Relaxed structures: P-43n Ag3PO4(100) on P4/nmm AgLaOS(001)

2 cells of Ag3PO4(100) on 4 of AgLaOS(001), with [011] along [100]; the film is strained by −4.2% and −4.2% in the plane and +6.4% along its normal. The learned potential PET-MAD placed the film on the substrate, for up to three pairs of terminations. DFT then relaxed up to 6 Å on each side of the interface, with the rest of the substrate held and the rest of the film rigid, and the same atoms of each slab alone.

The interface (64 Ag, 16 La, 80 O, 16 P and 16 S atoms), relaxed in r2SCAN+rVV10:
192
Lattice="8.1043 0 0 0 8.1043 0 0 0 56" pbc="T T F"
Ag 0.002 4.048 6.524
Ag 4.054 4.048 6.524
Ag 0.002 8.1 6.524
Ag 4.054 8.1 6.524
S 4.042 2.021 7.727
S 8.094 2.021 7.727
S 4.042 6.073 7.727
S 8.094 6.073 7.727
La 2.024 0 9.377
La 6.076 0 9.377
La 2.024 4.052 9.377
La 6.076 4.052 9.377
O 2.026 2.026 10.593
O 6.078 2.026 10.593
O 4.051 4.051 10.567
O 8.103 4.051 10.567
O 2.026 6.078 10.593
O 6.078 6.078 10.593
O 4.051 8.103 10.567
O 8.103 8.103 10.567
La 0 2.026 11.823
La 4.052 2.026 11.823
La 0 6.078 11.823
La 4.052 6.078 11.823
S 2.026 0 13.358
S 6.078 0 13.358
S 2.026 4.052 13.358
S 6.078 4.052 13.358
Ag 0 0 15.096
Ag 4.052 0 15.096
Ag 2.026 2.026 15.096
Ag 6.078 2.026 15.096
Ag 0 4.052 15.096
Ag 4.052 4.052 15.096
Ag 2.026 6.078 15.096
Ag 6.078 6.078 15.096
S 0 2.026 16.834
S 4.052 2.026 16.834
S 0 6.078 16.834
S 4.052 6.078 16.834
La 2.026 0 18.369
La 6.078 0 18.369
La 2.026 4.052 18.369
La 6.078 4.052 18.369
O 2.02 2.021 19.613
O 6.082 2.029 19.6
O 4.054 4.054 19.612
O 8.1 4.053 19.61
O 2.022 6.091 19.634
O 6.082 6.075 19.595
O 0.007 8.103 19.597
O 4.042 8.101 19.563
La 4.06 1.993 20.821
La 8.096 2.001 20.836
La 4.071 6.099 20.83
La 8.087 6.092 20.83
S 5.993 8.05 22.304
S 2.08 3.984 22.416
S 6.001 4.095 22.503
S 2.046 0.158 22.553
Ag 2.139 6.113 23.617
Ag 5.92 1.916 23.699
Ag 0.041 4.08 23.723
Ag 6.12 6.119 23.953
Ag 2.566 1.938 24.069
O 7.902 1.633 25.207
O 3.888 3.36 25.186
O 4.031 5.908 25.247
O 7.715 7.183 25.277
Ag 2.786 7.825 25.786
P 7.747 0.376 26.099
P 3.93 4.621 26.077
Ag 0.857 5.586 26.095
Ag 6.979 3.482 26.187
Ag 4.743 1.638 26.282
Ag 1.72 2.499 26.945
O 6.451 0.491 26.95
O 5.161 4.496 27.018
O 2.644 4.641 26.964
O 0.862 0.325 27.072
Ag 5.759 6.584 28
O 3.706 7.593 28.117
O 7.822 5.62 28.214
O 3.543 1.965 28.473
O 8.023 3.133 28.48
P 3.63 0.608 29.2
P 7.94 4.475 29.25
Ag 2.753 5.817 29.156
Ag 0.403 7.661 29.244
Ag 6.616 1.639 29.262
Ag 4.692 3.785 29.292
O 2.417 0.365 30.119
O 4.906 0.558 30.093
O 1.1 4.681 30.116
O 6.708 4.474 30.189
Ag 1.737 2.519 30.828
Ag 5.789 6.572 30.828
O 7.795 1.742 31.519
O 3.781 3.3 31.522
O 3.743 5.794 31.519
O 7.833 7.352 31.522
P 7.813 0.496 32.431
Ag 4.761 1.494 32.422
Ag 6.816 3.548 32.428
P 3.761 4.548 32.431
Ag 0.709 5.546 32.422
Ag 2.763 7.6 32.428
O 0.956 0.467 33.343
O 6.566 0.528 33.342
O 5.008 4.519 33.343
O 2.514 4.58 33.342
Ag 1.74 2.522 34.016
Ag 5.792 6.575 34.016
O 3.794 1.742 34.697
O 7.787 3.3 34.695
O 7.846 5.794 34.697
O 3.735 7.352 34.695
P 3.765 0.494 35.606
Ag 6.824 1.489 35.612
Ag 4.767 3.542 35.62
P 7.817 4.546 35.606
Ag 2.772 5.541 35.612
Ag 0.715 7.594 35.62
O 2.52 0.475 36.519
O 5.012 0.513 36.517
O 6.572 4.527 36.519
O 0.96 4.565 36.517
Ag 1.737 2.519 37.194
Ag 5.789 6.572 37.194
O 7.795 1.742 37.885
O 3.781 3.3 37.888
O 3.743 5.794 37.885
O 7.833 7.352 37.888
P 7.813 0.496 38.798
Ag 4.761 1.494 38.789
Ag 6.816 3.548 38.794
P 3.761 4.548 38.798
Ag 0.709 5.546 38.789
Ag 2.763 7.6 38.794
O 0.956 0.467 39.709
O 6.566 0.528 39.708
O 5.008 4.519 39.709
O 2.514 4.58 39.708
Ag 1.74 2.522 40.382
Ag 5.792 6.575 40.382
O 3.794 1.742 41.063
O 7.787 3.3 41.062
O 7.846 5.794 41.063
O 3.735 7.352 41.062
P 3.765 0.494 41.972
Ag 6.824 1.489 41.979
Ag 4.767 3.542 41.987
P 7.817 4.546 41.972
Ag 2.772 5.541 41.979
Ag 0.715 7.594 41.987
O 2.52 0.475 42.885
O 5.012 0.513 42.883
O 6.572 4.527 42.885
O 0.96 4.565 42.883
Ag 1.737 2.519 43.56
Ag 5.789 6.572 43.56
O 7.691 1.813 44.299
O 3.915 3.168 44.28
O 3.68 5.673 44.252
O 7.931 7.421 44.262
P 7.919 0.561 45.184
Ag 4.62 1.109 45.183
P 3.665 4.408 45.157
Ag 0.399 5.366 45.196
Ag 2.561 7.308 45.182
Ag 6.541 3.364 45.324
O 2.336 4.324 45.917
O 1.147 0.681 45.954
O 6.753 0.448 46.204
O 4.843 4.529 46.181
Ag 5.696 6.608 46.389
O 3.945 1.463 47.402
Ag 1.837 2.618 47.486
O 7.71 5.607 47.489
O 3.645 7.064 47.626
O 7.613 3.085 47.683
Ag 0.565 7.523 48.166
Ag 4.596 3.502 48.337
P 3.614 0.314 48.41
Ag 2.478 5.46 48.448
Ag 6.511 1.364 48.501
P 7.699 4.409 48.5
O 2.254 0.549 49.055
O 0.86 4.429 49.362
O 6.406 4.507 49.378
O 4.788 0.288 49.457
Ag 5.67 6.472 49.464

The strained slab of P-43n Ag3PO4(100) alone (48 Ag, 64 O and 16 P atoms), relaxed in r2SCAN+rVV10:
128
Lattice="8.1043 0 0 0 8.1043 0 0 0 38.4" pbc="T T F"
O 7.995 1.486 6.942
Ag 1.797 2.415 6.943
O 3.772 3.135 7.045
O 3.915 5.686 7.088
O 7.719 7.071 7.373
Ag 6.929 3.226 7.902
P 3.889 4.41 7.935
P 7.975 0.331 8.004
Ag 2.847 7.297 7.966
Ag 4.797 1.308 8.073
Ag 0.764 5.389 8.249
O 1.236 0.359 8.767
O 5.201 4.287 8.762
O 2.68 4.442 8.931
O 6.841 0.684 9.018
Ag 5.703 6.646 8.951
Ag 1.694 2.406 9.996
O 3.769 1.551 10.199
O 7.873 3.48 10.176
O 7.628 5.967 10.437
O 3.989 7.154 10.477
Ag 4.891 3.285 11.083
P 3.893 0.384 11.235
Ag 7.173 1.392 11.236
P 7.743 4.633 11.212
Ag 2.899 5.267 11.222
Ag 0.96 7.424 11.214
O 2.622 0.399 12.132
O 5.125 0.642 12.119
O 6.488 4.404 12.086
O 0.878 4.65 12.142
Ag 1.767 2.529 12.823
Ag 5.819 6.581 12.823
O 7.824 1.751 13.514
O 3.81 3.31 13.517
O 3.772 5.804 13.514
O 7.862 7.362 13.517
P 7.843 0.505 14.427
Ag 4.79 1.504 14.418
Ag 6.845 3.557 14.423
P 3.791 4.558 14.427
Ag 0.738 5.556 14.418
Ag 2.793 7.609 14.423
O 0.985 0.476 15.338
O 6.596 0.538 15.337
O 5.037 4.529 15.338
O 2.543 4.59 15.337
Ag 1.769 2.532 16.011
Ag 5.822 6.584 16.011
O 3.824 1.751 16.692
O 7.816 3.309 16.691
O 7.876 5.803 16.692
O 3.764 7.362 16.691
P 3.795 0.504 17.601
Ag 6.854 1.499 17.608
Ag 4.797 3.551 17.616
P 7.847 4.556 17.601
Ag 2.802 5.551 17.608
Ag 0.744 7.603 17.616
O 2.549 0.484 18.514
O 5.041 0.522 18.512
O 6.601 4.537 18.514
O 0.989 4.574 18.512
Ag 1.767 2.529 19.189
Ag 5.819 6.581 19.189
O 7.824 1.751 19.881
O 3.81 3.31 19.884
O 3.772 5.804 19.881
O 7.862 7.362 19.884
P 7.843 0.505 20.793
Ag 4.79 1.504 20.784
Ag 6.845 3.557 20.789
P 3.791 4.558 20.793
Ag 0.738 5.556 20.784
Ag 2.793 7.609 20.789
O 0.985 0.476 21.704
O 6.596 0.538 21.703
O 5.037 4.529 21.704
O 2.543 4.59 21.703
Ag 1.769 2.532 22.377
Ag 5.822 6.584 22.377
O 3.824 1.751 23.058
O 7.816 3.309 23.057
O 7.876 5.803 23.058
O 3.764 7.362 23.057
P 3.795 0.504 23.967
Ag 6.854 1.499 23.974
Ag 4.797 3.551 23.982
P 7.847 4.556 23.967
Ag 2.802 5.551 23.974
Ag 0.744 7.603 23.982
O 2.549 0.484 24.88
O 5.041 0.522 24.879
O 6.601 4.537 24.88
O 0.989 4.574 24.879
Ag 1.767 2.529 25.556
Ag 5.819 6.581 25.556
O 3.709 5.682 26.247
O 7.72 1.822 26.294
O 3.944 3.177 26.275
O 7.96 7.43 26.257
P 7.948 0.57 27.179
Ag 4.65 1.118 27.178
P 3.694 4.417 27.152
Ag 0.428 5.375 27.191
Ag 2.59 7.317 27.177
Ag 6.57 3.373 27.32
O 1.176 0.691 27.95
O 2.365 4.334 27.912
O 6.783 0.457 28.199
O 4.872 4.538 28.176
Ag 5.725 6.617 28.384
O 3.975 1.472 29.397
Ag 1.866 2.627 29.482
O 7.739 5.616 29.484
O 3.674 7.074 29.621
O 7.643 3.095 29.678
Ag 0.594 7.533 30.161
Ag 4.625 3.512 30.332
P 3.644 0.323 30.405
Ag 2.507 5.47 30.444
Ag 6.541 1.373 30.496
P 7.729 4.418 30.496
O 2.283 0.559 31.05
O 0.889 4.439 31.357
O 6.435 4.516 31.373
O 4.817 0.297 31.453
Ag 5.7 6.481 31.459
